Relaxed crystal structures

YRh (Cmcm), relaxed in r2SCAN+rVV10:
{"group": "Cmcm", "cell": {"a": 3.78, "b": 10.56, "c": 4.165}, "sites": [["Y", "4c", 0, 0.1423, 0.25], ["Rh", "4c", 0, 0.4156, 0.25]]}

YPt (Pnma), relaxed in optB86b-vdW:
{"group": "Pnma", "cell": {"a": 6.98, "b": 4.505, "c": 5.541}, "sites": [["Y", "4c", 0.1827, 0.25, 0.141], ["Pt", "4c", 0.0435, 0.25, 0.6556]]}

YCu (Pnma), relaxed in r2SCAN+rVV10:
{"group": "Pnma", "cell": {"a": 7.155, "b": 4.466, "c": 5.308}, "sites": [["Y", "4c", 0.1809, 0.25, 0.1315], ["Cu", "4c", 0.0312, 0.25, 0.6219]]}

YAu (Pm-3m), relaxed in r2SCAN+rVV10:
{"group": "Pm-3m", "cell": {"a": 3.569}, "sites": [["Y", "1a", 0, 0, 0], ["Au", "1b", 0.5, 0.5, 0.5]]}
